Monoclinic Ga2AlSbSe3 from first principles

This crystal was modelled from Ga2AlAsSe3 (Cm; itself a constructed crystal) by replacing As by Sb.

How was it computed?
We optimised the atoms and lattice with plane-wave HSE06 in VASP, keeping the symmetry. We then ran LAK (VASP) on the result. For comparison we relaxed it with r2SCAN (VASP) and the machine-learned potential PET-MAD-S 1.6.

Computing times, on virtual CPUs of a shared Intel Xeon server
Method | k-points | One run
HSE06 (VASP) | 5×5×3 | 30 min on 16 CPUs
r2SCAN (VASP) | 9×9×5 | 3.4 min on 6 CPUs
LAK (VASP) | 9×9×5 | 15 min on 2 CPUs
SCAN+rVV10 (VASP) | 9×9×5 | 11 min on 2 CPUs
PET-MAD-S 1.6 | n/a | under 1 s on 1 CPU
One run is the wall time to compute the 7-atom cell from scratch, at fixed geometry with those k-points, plus any analysis of its bands, orbitals and charges, which differs between methods. Semilocal runs correct the energies, forces and stresses of HSE06 (VASP) for a coarse k-mesh, and a single run's time leaves them out.

Spin-orbit coupling is left out of the properties listed below, though the crystal holds Sb. The HSE06 k-mesh is coarse, which can put its gap about 0.05 eV off.

Where are the atoms?
data_Ga2AlSbSe3
_symmetry_space_group_name_H-M 'Cm'
_symmetry_Int_Tables_number 8
_cell_length_a 13.694
_cell_length_b 4.006
_cell_length_c 7.063
_cell_angle_alpha 90
_cell_angle_beta 99.2
_cell_angle_gamma 90
loop_
_atom_site_label
_atom_site_fract_x
_atom_site_fract_y
_atom_site_fract_z
Al1 0.7804 0 0.2332
Ga1 0.9942 0 0.9907
Ga2 0.5032 0 0.4972
Sb1 0.5819 0 0.1827
Se1 0.8206 0 0.9277
Se2 0.3225 0 0.4399
Se3 0.0643 0 0.6872

What does the calculation predict?
Band gap (eV): HSE06 gives 0.83, r2SCAN gives 0.43, LAK gives 0.65
Formation energy (eV/atom): HSE06 gives −0.619, r2SCAN gives −0.613, PET-MAD-S 1.6 gives −0.613
Volume per atom (Å³): HSE06 gives 27.32, r2SCAN gives 27.13, PET-MAD-S 1.6 gives 27.20
Bulk modulus (GPa): PET-MAD-S 1.6 gives 32

Local-orbital WC in the program SIESTA disagrees on the band gap, giving 0.02 eV. PBEsol in the program VASP disagrees on the band gap, giving 0.09 eV.

What is known of its stability?
At 0 K, PET-MAD-S 1.6 finds no imaginary vibration in a supercell of 56 atoms.